Relaxed structures from a DFT study of an adlayer of NO on Mo(321)

They can include metastable forms and reference structures, such as a clean host or a free molecule. Learned potentials proposed many of the starting structures, and made any amorphous part.

A slab (Mo66NO), relaxed in rev-vdW-DF2 with the first 30 atoms held:
68
Lattice="9.9571 0 0 -1.9914 11.1768 0 0 0 25" pbc="T T F"
Mo 0 0 6
Mo 7.966 1.863 6
Mo 5.974 3.726 6
Mo 3.983 5.588 6
Mo 1.991 7.451 6
Mo 0 9.314 6
Mo 2.987 0.532 6.841
Mo 0.996 2.395 6.841
Mo 8.961 4.258 6.841
Mo 6.97 6.121 6.841
Mo 4.978 7.983 6.841
Mo 2.987 9.846 6.841
Mo 5.974 1.065 7.683
Mo 3.983 2.927 7.683
Mo 1.991 4.79 7.683
Mo 0 6.653 7.683
Mo 7.966 8.516 7.683
Mo 5.974 10.379 7.683
Mo 8.961 1.597 8.525
Mo 6.97 3.46 8.525
Mo 4.978 5.322 8.525
Mo 2.987 7.185 8.525
Mo 0.996 9.048 8.525
Mo -0.996 10.911 8.525
Mo 3.983 0.266 9.366
Mo 1.991 2.129 9.366
Mo 0 3.992 9.366
Mo 7.966 5.854 9.366
Mo 5.974 7.717 9.366
Mo 3.983 9.58 9.366
Mo 6.985 0.786 10.214
Mo 5.001 2.658 10.208
Mo 3.011 4.521 10.214
Mo 1.023 6.392 10.224
Mo -0.978 8.245 10.218
Mo 6.988 10.102 10.21
Mo 0.042 1.306 11.061
Mo 8.005 3.165 11.061
Mo 6.019 5.028 11.052
Mo 4.017 6.904 11.088
Mo 2.02 8.771 11.051
Mo 0.024 10.615 11.077
Mo 3.019 1.841 11.898
Mo 1.025 3.702 11.892
Mo -0.961 5.57 11.909
Mo 7.004 7.462 11.934
Mo 4.988 9.323 11.937
Mo 2.981 11.173 11.88
Mo 7.988 0.508 12.719
Mo 3.998 4.232 12.748
Mo 1.997 6.115 12.746
Mo 5.996 2.369 12.767
Mo 0.037 7.983 12.767
Mo 7.997 9.85 12.782
Mo 0.961 1.094 13.482
Mo 8.934 2.931 13.474
Mo 6.974 4.788 13.474
Mo 5.003 6.537 13.508
Mo 1.015 10.418 13.495
Mo 3.017 8.558 13.553
Mo 1.951 3.436 14.206
Mo 0.008 5.284 14.209
Mo 7.957 7.196 14.217
Mo 3.975 1.594 14.255
Mo 5.849 9.064 14.446
Mo 3.962 11.082 14.364
N 4.37 7.858 14.838
O 5.181 10.455 15.672

A slab (Mo66NO), relaxed in rev-vdW-DF2 with the first 30 atoms held:
68
Lattice="9.9571 0 0 -1.9914 11.1768 0 0 0 25" pbc="T T F"
Mo 0 0 6
Mo 7.966 1.863 6
Mo 5.974 3.726 6
Mo 3.983 5.588 6
Mo 1.991 7.451 6
Mo 0 9.314 6
Mo 2.987 0.532 6.841
Mo 0.996 2.395 6.841
Mo 8.961 4.258 6.841
Mo 6.97 6.121 6.841
Mo 4.978 7.983 6.841
Mo 2.987 9.846 6.841
Mo 5.974 1.065 7.683
Mo 3.983 2.927 7.683
Mo 1.991 4.79 7.683
Mo 0 6.653 7.683
Mo 7.966 8.516 7.683
Mo 5.974 10.379 7.683
Mo 8.961 1.597 8.525
Mo 6.97 3.46 8.525
Mo 4.978 5.322 8.525
Mo 2.987 7.185 8.525
Mo 0.996 9.048 8.525
Mo -0.996 10.911 8.525
Mo 3.983 0.266 9.366
Mo 1.991 2.129 9.366
Mo 0 3.992 9.366
Mo 7.966 5.854 9.366
Mo 5.974 7.717 9.366
Mo 3.983 9.58 9.366
Mo 6.991 0.783 10.23
Mo 5.006 2.656 10.216
Mo 3.012 4.522 10.215
Mo 1.016 6.38 10.217
Mo -0.976 8.238 10.204
Mo 6.993 10.106 10.209
Mo 2.016 8.764 11.04
Mo 0.04 1.308 11.067
Mo 8.001 3.162 11.072
Mo 6.009 5.044 11.08
Mo 4.022 6.904 11.097
Mo 0.042 10.621 11.062
Mo 3.036 1.85 11.907
Mo 1.033 3.694 11.895
Mo -0.962 5.555 11.9
Mo 7.008 7.435 11.916
Mo 5.014 9.285 11.902
Mo 3.011 11.155 11.901
Mo 1.994 6.103 12.732
Mo 8.065 9.843 12.744
Mo 7.985 0.488 12.794
Mo 6.005 2.377 12.784
Mo 4.007 4.273 12.778
Mo 0.037 7.961 12.757
Mo 0.962 1.11 13.49
Mo 8.928 2.923 13.484
Mo 6.942 4.821 13.488
Mo 2.931 8.537 13.538
Mo 1.006 10.403 13.464
Mo 4.943 6.641 13.589
Mo 3.993 1.598 14.248
Mo 1.968 3.431 14.211
Mo -0.016 5.279 14.205
Mo 7.98 7.178 14.229
Mo 6.074 9.011 14.216
Mo 3.877 10.931 14.29
O 3.787 7.712 15.203
N 4.353 9.117 15.231

A slab (Mo66NO), relaxed in rev-vdW-DF2 with the first 30 atoms held:
68
Lattice="9.9571 0 0 -1.9914 11.1768 0 0 0 25" pbc="T T F"
Mo 0 0 6
Mo 7.966 1.863 6
Mo 5.974 3.726 6
Mo 3.983 5.588 6
Mo 1.991 7.451 6
Mo 0 9.314 6
Mo 2.987 0.532 6.841
Mo 0.996 2.395 6.841
Mo 8.961 4.258 6.841
Mo 6.97 6.121 6.841
Mo 4.978 7.983 6.841
Mo 2.987 9.846 6.841
Mo 5.974 1.065 7.683
Mo 3.983 2.927 7.683
Mo 1.991 4.79 7.683
Mo 0 6.653 7.683
Mo 7.966 8.516 7.683
Mo 5.974 10.379 7.683
Mo 8.961 1.597 8.525
Mo 6.97 3.46 8.525
Mo 4.978 5.322 8.525
Mo 2.987 7.185 8.525
Mo 0.996 9.048 8.525
Mo -0.996 10.911 8.525
Mo 3.983 0.266 9.366
Mo 1.991 2.129 9.366
Mo 0 3.992 9.366
Mo 7.966 5.854 9.366
Mo 5.974 7.717 9.366
Mo 3.983 9.58 9.366
Mo 6.997 0.803 10.224
Mo 4.996 2.657 10.218
Mo 3.006 4.513 10.21
Mo 1.011 6.374 10.214
Mo -0.973 8.247 10.208
Mo 6.994 10.11 10.214
Mo 0.034 1.316 11.087
Mo 7.994 3.182 11.052
Mo 5.999 5.027 11.077
Mo 4.024 6.894 11.061
Mo 2.03 8.754 11.061
Mo 0.045 10.616 11.052
Mo 3.022 1.874 11.934
Mo 1.005 3.735 11.937
Mo 8.955 5.585 11.88
Mo 7.002 7.43 11.898
Mo 5.008 9.29 11.892
Mo 3.022 11.159 11.909
Mo 7.971 0.527 12.746
Mo 2.014 6.097 12.719
Mo 7.981 9.82 12.748
Mo 6.012 2.395 12.768
Mo 4.014 4.261 12.782
Mo 0.021 7.957 12.767
Mo 1.019 0.95 13.508
Mo 6.988 4.829 13.495
Mo 4.944 6.682 13.482
Mo 2.959 8.52 13.474
Mo 1 10.377 13.474
Mo 8.993 2.971 13.553
Mo 3.973 1.607 14.218
Mo 5.933 9.025 14.206
Mo 3.991 10.873 14.21
Mo 7.958 7.183 14.255
Mo 1.866 3.477 14.447
Mo -0.02 5.495 14.364
N 0.388 2.27 14.838
O 1.2 4.867 15.672

A slab (Mo66NO), relaxed in rev-vdW-DF2 with the first 30 atoms held:
68
Lattice="9.9571 0 0 -1.9914 11.1768 0 0 0 25" pbc="T T F"
Mo 0 0 6
Mo 7.966 1.863 6
Mo 5.974 3.726 6
Mo 3.983 5.588 6
Mo 1.991 7.451 6
Mo 0 9.314 6
Mo 2.987 0.532 6.841
Mo 0.996 2.395 6.841
Mo 8.961 4.258 6.841
Mo 6.97 6.121 6.841
Mo 4.978 7.983 6.841
Mo 2.987 9.846 6.841
Mo 5.974 1.065 7.683
Mo 3.983 2.927 7.683
Mo 1.991 4.79 7.683
Mo 0 6.653 7.683
Mo 7.966 8.516 7.683
Mo 5.974 10.379 7.683
Mo 8.961 1.597 8.525
Mo 6.97 3.46 8.525
Mo 4.978 5.322 8.525
Mo 2.987 7.185 8.525
Mo 0.996 9.048 8.525
Mo -0.996 10.911 8.525
Mo 3.983 0.266 9.366
Mo 1.991 2.129 9.366
Mo 0 3.992 9.366
Mo 7.966 5.854 9.366
Mo 5.974 7.717 9.366
Mo 3.983 9.58 9.366
Mo 6.992 0.796 10.213
Mo 5.003 2.658 10.215
Mo 3.005 4.517 10.219
Mo 1.02 6.375 10.22
Mo -0.97 8.232 10.22
Mo 6.995 10.105 10.207
Mo 6.006 5.022 11.041
Mo 0.045 1.311 11.056
Mo 7.997 3.177 11.082
Mo 4.028 6.887 11.076
Mo 2.034 8.747 11.07
Mo 0.041 10.61 11.066
Mo 3.035 1.838 11.899
Mo 1.043 3.717 11.912
Mo -0.974 5.564 11.911
Mo 6.98 7.432 11.905
Mo 5.017 9.301 11.895
Mo 3.02 11.154 11.894
Mo 8.011 9.851 12.745
Mo 7.995 0.512 12.76
Mo 6.022 2.39 12.779
Mo 4.03 4.241 12.769
Mo 2.034 6.096 12.781
Mo 0.022 7.925 12.782
Mo 0.986 1.069 13.48
Mo 8.985 2.874 13.465
Mo 4.963 6.683 13.46
Mo 2.949 8.547 13.483
Mo 0.96 10.375 13.476
Mo 6.999 4.788 13.581
Mo 3.969 1.562 14.217
Mo 1.998 3.415 14.229
Mo 5.949 9.091 14.226
Mo 3.946 10.893 14.209
Mo -0.043 5.208 14.323
Mo 7.865 7.315 14.274
N 7.942 5.548 15.235
O 8.987 5.173 16.091

A slab (Mo66N4O4), relaxed in rev-vdW-DF2 with the first 30 atoms held:
74
Lattice="9.9571 0 0 -1.9914 11.1768 0 0 0 25" pbc="T T F"
Mo 0 0 6
Mo 7.966 1.863 6
Mo 5.974 3.726 6
Mo 3.983 5.588 6
Mo 1.991 7.451 6
Mo 0 9.314 6
Mo 2.987 0.532 6.841
Mo 0.996 2.395 6.841
Mo 8.961 4.258 6.841
Mo 6.97 6.121 6.841
Mo 4.978 7.983 6.841
Mo 2.987 9.846 6.841
Mo 5.974 1.065 7.683
Mo 3.983 2.927 7.683
Mo 1.991 4.79 7.683
Mo 0 6.653 7.683
Mo 7.966 8.516 7.683
Mo 5.974 10.379 7.683
Mo 8.961 1.597 8.525
Mo 6.97 3.46 8.525
Mo 4.978 5.322 8.525
Mo 2.987 7.185 8.525
Mo 0.996 9.048 8.525
Mo -0.996 10.911 8.525
Mo 3.983 0.266 9.366
Mo 1.991 2.129 9.366
Mo 0 3.992 9.366
Mo 7.966 5.854 9.366
Mo 5.974 7.717 9.366
Mo 3.983 9.58 9.366
Mo 6.98 0.803 10.194
Mo 4.991 2.653 10.217
Mo 3.017 4.511 10.189
Mo 1 6.379 10.216
Mo -0.978 8.25 10.19
Mo 6.963 10.12 10.239
Mo 7.985 3.168 11.042
Mo 4.015 6.926 11.05
Mo 0.013 1.312 11.082
Mo 6.009 5.034 11.075
Mo 2.02 8.756 11.089
Mo 0.021 10.658 11.056
Mo 3.021 1.86 11.885
Mo 1.019 3.659 11.901
Mo -0.97 5.577 11.9
Mo 6.977 7.44 11.887
Mo 4.995 9.328 11.912
Mo 3.018 11.152 11.917
Mo 2.078 6.001 12.673
Mo 8.03 9.736 12.726
Mo 7.996 0.59 12.833
Mo 6.012 2.35 12.766
Mo 4.026 4.236 12.761
Mo -0.013 7.977 12.77
Mo 6.983 4.787 13.449
Mo 4.999 6.675 13.536
Mo 0.93 10.506 13.543
Mo 8.953 3.068 13.577
Mo 2.834 8.419 13.583
Mo 0.975 0.993 13.651
N 1.353 7.189 14.215
Mo 3.862 1.756 14.273
Mo 1.956 3.39 14.282
Mo 7.819 7.146 14.316
Mo 3.795 10.847 14.289
N 7.268 10.953 14.335
Mo 0.013 5.69 14.418
Mo 5.889 9.394 14.416
O 2.205 9.85 14.985
N -0.157 3.782 15.222
N 5.583 7.58 15.228
O 0.069 0.38 15.344
O 0.963 4.335 15.877
O 6.784 7.942 15.903

A slab (Mo66N4O4), relaxed in rev-vdW-DF2 with the first 30 atoms held:
74
Lattice="9.9571 0 0 -1.9914 11.1768 0 0 0 25" pbc="T T F"
Mo 0 0 6
Mo 7.966 1.863 6
Mo 5.974 3.726 6
Mo 3.983 5.588 6
Mo 1.991 7.451 6
Mo 0 9.314 6
Mo 2.987 0.532 6.841
Mo 0.996 2.395 6.841
Mo 8.961 4.258 6.841
Mo 6.97 6.121 6.841
Mo 4.978 7.983 6.841
Mo 2.987 9.846 6.841
Mo 5.974 1.065 7.683
Mo 3.983 2.927 7.683
Mo 1.991 4.79 7.683
Mo 0 6.653 7.683
Mo 7.966 8.516 7.683
Mo 5.974 10.379 7.683
Mo 8.961 1.597 8.525
Mo 6.97 3.46 8.525
Mo 4.978 5.322 8.525
Mo 2.987 7.185 8.525
Mo 0.996 9.048 8.525
Mo -0.996 10.911 8.525
Mo 3.983 0.266 9.366
Mo 1.991 2.129 9.366
Mo 0 3.992 9.366
Mo 7.966 5.854 9.366
Mo 5.974 7.717 9.366
Mo 3.983 9.58 9.366
Mo 6.989 0.8 10.214
Mo 5 2.646 10.225
Mo 3.009 4.519 10.201
Mo 0.997 6.384 10.208
Mo -1.002 8.263 10.165
Mo 6.986 10.114 10.226
Mo 7.996 3.176 11.049
Mo 4.01 6.917 10.988
Mo 0.019 1.31 11.086
Mo 6.011 5.034 11.085
Mo 2.021 8.778 11.067
Mo 0.052 10.624 11.075
Mo 2.996 1.838 11.856
Mo 1.009 3.714 11.909
Mo -0.99 5.556 11.897
Mo 6.995 7.457 11.884
Mo 5.019 9.316 11.894
Mo 3.011 11.155 11.967
Mo 3.983 4.219 12.74
Mo 2.058 6.065 12.726
Mo 0.001 7.985 12.676
Mo 8.025 0.522 12.793
Mo 6.016 2.381 12.76
Mo 7.997 9.803 12.788
Mo 1.056 1.028 13.453
Mo 6.973 4.758 13.534
Mo 4.925 6.656 13.477
Mo 3.029 8.428 13.504
Mo 8.964 2.985 13.592
Mo 1.056 10.416 13.728
Mo 3.913 1.714 14.314
Mo 1.972 3.402 14.278
Mo 7.912 7.139 14.268
N 1.172 7.449 14.263
Mo 5.875 9.08 14.334
Mo 4.014 10.842 14.331
Mo 0.045 5.665 14.404
N 6.152 6.329 15.026
O 1.601 8.582 15.03
N -0.172 3.783 15.204
N 2.199 11.015 15.409
O 5.075 0.908 15.808
O 6.523 7.546 15.766
O 0.936 4.262 15.911

A slab (Mo66N4O4), relaxed in rev-vdW-DF2 with the first 30 atoms held:
74
Lattice="9.9571 0 0 -1.9914 11.1768 0 0 0 25" pbc="T T F"
Mo 0 0 6
Mo 7.966 1.863 6
Mo 5.974 3.726 6
Mo 3.983 5.588 6
Mo 1.991 7.451 6
Mo 0 9.314 6
Mo 2.987 0.532 6.841
Mo 0.996 2.395 6.841
Mo 8.961 4.258 6.841
Mo 6.97 6.121 6.841
Mo 4.978 7.983 6.841
Mo 2.987 9.846 6.841
Mo 5.974 1.065 7.683
Mo 3.983 2.927 7.683
Mo 1.991 4.79 7.683
Mo 0 6.653 7.683
Mo 7.966 8.516 7.683
Mo 5.974 10.379 7.683
Mo 8.961 1.597 8.525
Mo 6.97 3.46 8.525
Mo 4.978 5.322 8.525
Mo 2.987 7.185 8.525
Mo 0.996 9.048 8.525
Mo -0.996 10.911 8.525
Mo 3.983 0.266 9.366
Mo 1.991 2.129 9.366
Mo 0 3.992 9.366
Mo 7.966 5.854 9.366
Mo 5.974 7.717 9.366
Mo 3.983 9.58 9.366
Mo 6.971 0.787 10.192
Mo 4.988 2.661 10.178
Mo 2.996 4.527 10.233
Mo 1.024 6.394 10.229
Mo -0.97 8.233 10.22
Mo 7.002 10.097 10.19
Mo 0.03 1.329 10.99
Mo 6.015 5.028 11.04
Mo 7.993 3.185 11.067
Mo 4.02 6.896 11.089
Mo 2.026 8.762 11.054
Mo 0.058 10.621 11.097
Mo 3.035 1.867 11.878
Mo 1.033 3.717 11.883
Mo 6.991 7.423 11.904
Mo 4.99 9.288 11.878
Mo 3.022 11.148 11.922
Mo -0.97 5.549 11.95
Mo 8.029 0.393 12.696
Mo 6.028 2.41 12.695
Mo 8.009 9.823 12.722
Mo 4.006 4.225 12.774
Mo 2.042 6.102 12.802
Mo 0.051 7.95 12.78
Mo 0.908 1.027 13.478
Mo 8.965 2.833 13.496
Mo 5.009 6.615 13.451
Mo 3.034 8.581 13.579
Mo 1.018 10.364 13.563
Mo 6.975 4.797 13.743
Mo 3.975 1.572 14.247
Mo 1.887 3.44 14.295
Mo 7.897 7.316 14.274
Mo 5.917 9.072 14.281
N 7.125 2.785 14.426
Mo 0.01 5.204 14.356
Mo 6.144 0.262 14.573
N 2.171 0.644 14.983
N 3.848 9.537 15.141
N 7.968 5.586 15.308
O 6.902 1.897 15.475
O 2.578 1.89 15.704
O 4.957 9.67 15.996
O -0.922 5.242 16.123

A slab (Mo66N4O4), relaxed in rev-vdW-DF2 with the first 30 atoms held:
74
Lattice="9.9571 0 0 -1.9914 11.1768 0 0 0 25" pbc="T T F"
Mo 0 0 6
Mo 7.966 1.863 6
Mo 5.974 3.726 6
Mo 3.983 5.588 6
Mo 1.991 7.451 6
Mo 0 9.314 6
Mo 2.987 0.532 6.841
Mo 0.996 2.395 6.841
Mo 8.961 4.258 6.841
Mo 6.97 6.121 6.841
Mo 4.978 7.983 6.841
Mo 2.987 9.846 6.841
Mo 5.974 1.065 7.683
Mo 3.983 2.927 7.683
Mo 1.991 4.79 7.683
Mo 0 6.653 7.683
Mo 7.966 8.516 7.683
Mo 5.974 10.379 7.683
Mo 8.961 1.597 8.525
Mo 6.97 3.46 8.525
Mo 4.978 5.322 8.525
Mo 2.987 7.185 8.525
Mo 0.996 9.048 8.525
Mo -0.996 10.911 8.525
Mo 3.983 0.266 9.366
Mo 1.991 2.129 9.366
Mo 0 3.992 9.366
Mo 7.966 5.854 9.366
Mo 5.974 7.717 9.366
Mo 3.983 9.58 9.366
Mo 6.966 0.817 10.159
Mo 4.992 2.666 10.217
Mo 3.014 4.521 10.216
Mo 1.006 6.377 10.222
Mo -1 8.257 10.169
Mo 6.976 10.122 10.227
Mo 4.029 6.897 11.037
Mo 0.034 1.32 11.082
Mo 8.013 3.165 11.057
Mo 6.016 5.035 11.086
Mo 2.04 8.754 11.066
Mo 0.05 10.625 11.07
Mo 3.027 1.836 11.879
Mo -0.974 5.555 11.893
Mo 6.982 7.442 11.889
Mo 5.004 9.303 11.889
Mo 3.016 11.157 11.905
Mo 1.02 3.691 11.967
Mo 7.943 0.54 12.701
Mo 6.015 2.372 12.743
Mo -0.045 7.956 12.692
Mo 4.014 4.245 12.802
Mo 2.09 6.058 12.755
Mo 8.019 9.769 12.763
Mo 7.037 4.763 13.453
Mo 4.991 6.675 13.549
Mo 2.982 8.488 13.502
Mo 1.013 0.946 13.551
Mo 1.008 10.416 13.605
Mo 8.977 2.898 13.697
Mo 3.919 1.587 14.21
Mo 1.99 3.393 14.303
Mo 7.825 7.129 14.314
N 1.164 7.437 14.272
Mo 3.917 10.972 14.267
N 7.088 11.139 14.311
Mo 0.023 5.663 14.42
Mo 5.914 9.375 14.416
O 1.542 8.699 14.986
O 9.53 1.105 15.063
N 5.643 7.547 15.226
N -0.18 3.87 15.257
O 0.994 4.226 15.94
O 6.814 7.964 15.912

A slab (Mo66N6O6), relaxed in rev-vdW-DF2 with the first 30 atoms held:
78
Lattice="9.9571 0 0 -1.9914 11.1768 0 0 0 25" pbc="T T F"
Mo 0 0 6
Mo 7.966 1.863 6
Mo 5.974 3.726 6
Mo 3.983 5.588 6
Mo 1.991 7.451 6
Mo 0 9.314 6
Mo 2.987 0.532 6.841
Mo 0.996 2.395 6.841
Mo 8.961 4.258 6.841
Mo 6.97 6.121 6.841
Mo 4.978 7.983 6.841
Mo 2.987 9.846 6.841
Mo 5.974 1.065 7.683
Mo 3.983 2.927 7.683
Mo 1.991 4.79 7.683
Mo 0 6.653 7.683
Mo 7.966 8.516 7.683
Mo 5.974 10.379 7.683
Mo 8.961 1.597 8.525
Mo 6.97 3.46 8.525
Mo 4.978 5.322 8.525
Mo 2.987 7.185 8.525
Mo 0.996 9.048 8.525
Mo -0.996 10.911 8.525
Mo 3.983 0.266 9.366
Mo 1.991 2.129 9.366
Mo 0 3.992 9.366
Mo 7.966 5.854 9.366
Mo 5.974 7.717 9.366
Mo 3.983 9.58 9.366
Mo 6.971 0.805 10.15
Mo 4.978 2.672 10.234
Mo 3.007 4.534 10.18
Mo 0.989 6.388 10.234
Mo -0.978 8.249 10.194
Mo 6.969 10.108 10.225
Mo 3.999 6.921 11.043
Mo 0.02 10.632 11.02
Mo 0.032 1.311 11.065
Mo 7.995 3.193 11.072
Mo 6.009 5.034 11.068
Mo 2.016 8.758 11.069
Mo 3.019 1.864 11.896
Mo 1.01 3.692 11.908
Mo -0.969 5.565 11.914
Mo 7.006 7.414 11.881
Mo 5.002 9.296 11.891
Mo 2.997 11.139 11.87
Mo 7.926 0.48 12.703
Mo 6.062 2.277 12.715
Mo 2.092 5.98 12.731
Mo 4.034 4.267 12.814
Mo 0.015 7.997 12.816
Mo 8.051 9.751 12.764
Mo 0.967 1.005 13.499
Mo 5.003 6.784 13.509
Mo 0.982 10.509 13.53
Mo 8.974 2.915 13.641
Mo 6.944 4.731 13.605
Mo 2.931 8.493 13.61
Mo 1.861 3.451 14.318
N 1.319 7.193 14.327
Mo 7.8 7.176 14.307
Mo 3.808 10.868 14.307
N 7.135 11.142 14.303
N 5.318 3.487 14.364
Mo -0.053 5.655 14.431
Mo 3.924 1.971 14.451
Mo 5.903 9.463 14.471
O 9.557 1.131 15.048
N 3.626 0.133 15.237
N 5.666 7.586 15.202
N -0.422 3.921 15.286
O 6.098 4.135 15.331
O 2.104 7.82 15.309
O 4.803 0.513 15.924
O 6.806 7.965 15.94
O 0.811 4.02 15.966

A slab (Mo66N6O6), relaxed in rev-vdW-DF2 with the first 30 atoms held:
78
Lattice="9.9571 0 0 -1.9914 11.1768 0 0 0 25" pbc="T T F"
Mo 0 0 6
Mo 7.966 1.863 6
Mo 5.974 3.726 6
Mo 3.983 5.588 6
Mo 1.991 7.451 6
Mo 0 9.314 6
Mo 2.987 0.532 6.841
Mo 0.996 2.395 6.841
Mo 8.961 4.258 6.841
Mo 6.97 6.121 6.841
Mo 4.978 7.983 6.841
Mo 2.987 9.846 6.841
Mo 5.974 1.065 7.683
Mo 3.983 2.927 7.683
Mo 1.991 4.79 7.683
Mo 0 6.653 7.683
Mo 7.966 8.516 7.683
Mo 5.974 10.379 7.683
Mo 8.961 1.597 8.525
Mo 6.97 3.46 8.525
Mo 4.978 5.322 8.525
Mo 2.987 7.185 8.525
Mo 0.996 9.048 8.525
Mo -0.996 10.911 8.525
Mo 3.983 0.266 9.366
Mo 1.991 2.129 9.366
Mo 0 3.992 9.366
Mo 7.966 5.854 9.366
Mo 5.974 7.717 9.366
Mo 3.983 9.58 9.366
Mo 6.989 0.8 10.178
Mo 4.972 2.661 10.234
Mo 3.006 4.526 10.178
Mo 0.99 6.387 10.234
Mo -0.977 8.251 10.178
Mo 6.964 10.113 10.234
Mo 7.976 3.197 11.041
Mo 3.994 6.923 11.041
Mo 0.01 10.648 11.04
Mo 0.027 1.308 11.064
Mo 6.001 5.034 11.065
Mo 2.018 8.759 11.065
Mo 3.014 1.853 11.904
Mo 1.023 3.683 11.877
Mo -0.969 5.579 11.904
Mo 6.997 7.409 11.876
Mo 5.005 9.305 11.905
Mo 3.014 11.134 11.876
Mo 6.071 2.265 12.731
Mo 2.089 5.99 12.731
Mo 8.062 9.716 12.732
Mo 7.986 0.521 12.806
Mo 4.003 4.246 12.807
Mo 0.021 7.972 12.807
Mo 8.97 3.05 13.505
Mo 4.988 6.774 13.505
Mo 1.003 10.502 13.505
Mo 0.926 1.034 13.61
Mo 6.901 4.763 13.611
Mo 2.918 8.487 13.611
Mo 1.825 3.436 14.312
Mo 7.799 7.161 14.312
Mo 3.815 10.887 14.312
N 5.301 3.475 14.352
N 1.319 7.201 14.352
N 7.291 10.928 14.352
Mo 3.904 1.966 14.459
Mo -0.078 5.691 14.459
Mo 5.896 9.417 14.459
N 3.598 0.13 15.226
N -0.383 3.856 15.226
N 5.588 7.583 15.226
O 0.105 0.41 15.322
O 6.081 4.133 15.322
O 2.099 7.858 15.323
O 4.779 0.458 15.932
O 0.798 4.183 15.931
O 6.77 7.907 15.932

A slab (Mo66N6O6), relaxed in rev-vdW-DF2 with the first 30 atoms held:
78
Lattice="9.9571 0 0 -1.9914 11.1768 0 0 0 25" pbc="T T F"
Mo 0 0 6
Mo 7.966 1.863 6
Mo 5.974 3.726 6
Mo 3.983 5.588 6
Mo 1.991 7.451 6
Mo 0 9.314 6
Mo 2.987 0.532 6.841
Mo 0.996 2.395 6.841
Mo 8.961 4.258 6.841
Mo 6.97 6.121 6.841
Mo 4.978 7.983 6.841
Mo 2.987 9.846 6.841
Mo 5.974 1.065 7.683
Mo 3.983 2.927 7.683
Mo 1.991 4.79 7.683
Mo 0 6.653 7.683
Mo 7.966 8.516 7.683
Mo 5.974 10.379 7.683
Mo 8.961 1.597 8.525
Mo 6.97 3.46 8.525
Mo 4.978 5.322 8.525
Mo 2.987 7.185 8.525
Mo 0.996 9.048 8.525
Mo -0.996 10.911 8.525
Mo 3.983 0.266 9.366
Mo 1.991 2.129 9.366
Mo 0 3.992 9.366
Mo 7.966 5.854 9.366
Mo 5.974 7.717 9.366
Mo 3.983 9.58 9.366
Mo 6.971 0.814 10.22
Mo 4.975 2.68 10.165
Mo 2.983 4.535 10.238
Mo 1.019 6.388 10.179
Mo -0.983 8.25 10.217
Mo 6.97 10.119 10.159
Mo 0.046 1.311 11.033
Mo 2.041 8.753 11.024
Mo 8.009 3.179 11.079
Mo 6.026 5.021 11.05
Mo 4.02 6.89 11.088
Mo 0.041 10.636 11.065
Mo 2.974 1.848 11.921
Mo 1.014 3.715 11.877
Mo -0.978 5.57 11.938
Mo 6.974 7.415 11.871
Mo 5.001 9.318 11.893
Mo 3.023 11.167 11.876
Mo 8.081 0.469 12.738
Mo 5.965 2.383 12.715
Mo 4.03 4.16 12.743
Mo 0.076 7.917 12.719
Mo 7.94 9.827 12.688
Mo 2.066 6.146 12.891
Mo 5.064 6.614 13.432
Mo 9.037 2.859 13.53
Mo 3.022 8.575 13.548
Mo 1.018 10.292 13.473
Mo 1.063 1.064 13.736
Mo 6.942 4.724 13.673
Mo 3.941 1.508 14.332
N 7.183 1.81 14.287
Mo 5.878 8.991 14.312
N -0.831 9.269 14.282
Mo 6.059 0.037 14.387
Mo 1.929 3.616 14.365
Mo -0.198 5.376 14.385
Mo 7.973 7.529 14.405
N 1.745 5.62 14.838
O 7.585 2.962 15.046
O -0.383 10.409 15.021
N 7.788 5.703 15.231
N 3.779 9.352 15.213
N 2.082 1.863 15.324
O 2.383 4.923 15.848
O 4.864 9.832 15.947
O 8.765 6.278 16.047
O 3.089 1.372 16.128

A slab (Mo66N7O7), relaxed in rev-vdW-DF2 with the first 30 atoms held:
80
Lattice="9.9571 0 0 -1.9914 11.1768 0 0 0 25" pbc="T T F"
Mo 0 0 6
Mo 7.966 1.863 6
Mo 5.974 3.726 6
Mo 3.983 5.588 6
Mo 1.991 7.451 6
Mo 0 9.314 6
Mo 2.987 0.532 6.841
Mo 0.996 2.395 6.841
Mo 8.961 4.258 6.841
Mo 6.97 6.121 6.841
Mo 4.978 7.983 6.841
Mo 2.987 9.846 6.841
Mo 5.974 1.065 7.683
Mo 3.983 2.927 7.683
Mo 1.991 4.79 7.683
Mo 0 6.653 7.683
Mo 7.966 8.516 7.683
Mo 5.974 10.379 7.683
Mo 8.961 1.597 8.525
Mo 6.97 3.46 8.525
Mo 4.978 5.322 8.525
Mo 2.987 7.185 8.525
Mo 0.996 9.048 8.525
Mo -0.996 10.911 8.525
Mo 3.983 0.266 9.366
Mo 1.991 2.129 9.366
Mo 0 3.992 9.366
Mo 7.966 5.854 9.366
Mo 5.974 7.717 9.366
Mo 3.983 9.58 9.366
Mo 4.982 2.675 10.148
Mo 6.969 0.803 10.221
Mo 2.981 4.531 10.209
Mo 1.011 6.414 10.202
Mo -0.996 8.254 10.21
Mo 6.956 10.112 10.16
Mo 0.037 1.306 11.034
Mo 8 3.176 11.06
Mo 6.007 5.064 11.063
Mo 4.034 6.91 11.073
Mo 2.038 8.753 11.103
Mo 0.031 10.629 11.065
Mo 2.973 1.844 11.909
Mo 1.018 3.714 11.897
Mo 8.958 5.569 11.865
Mo 7 7.438 11.908
Mo 4.976 9.297 11.909
Mo 3.026 11.152 11.878
Mo 8.047 0.494 12.733
Mo 5.952 2.377 12.691
Mo 4.08 4.136 12.682
Mo 7.92 9.848 12.69
Mo 2.112 6.135 12.767
Mo 0.032 7.96 12.824
Mo 8.944 2.843 13.494
Mo 1.027 10.395 13.512
Mo 5.004 6.592 13.618
Mo 0.984 1.043 13.662
Mo 7.002 4.845 13.706
Mo 2.812 8.608 13.922
Mo -0.131 5.404 14.195
Mo 3.86 1.589 14.318
N 7.149 1.875 14.296
N 3.344 5.292 14.314
Mo 5.758 9.01 14.305
N -0.926 9.262 14.322
Mo 5.967 0.155 14.436
Mo 1.981 3.733 14.363
N 1.126 7.066 14.375
Mo 7.832 7.635 14.531
O -0.455 10.466 14.996
O 7.577 3.022 15.06
N 1.598 2.053 15.3
N 8.114 5.675 15.265
O 4.146 5.853 15.298
O 1.784 7.72 15.392
N 3.784 9.589 15.383
O 4.995 10.048 15.938
O 2.836 2.258 15.952
O 7.793 6.586 16.253
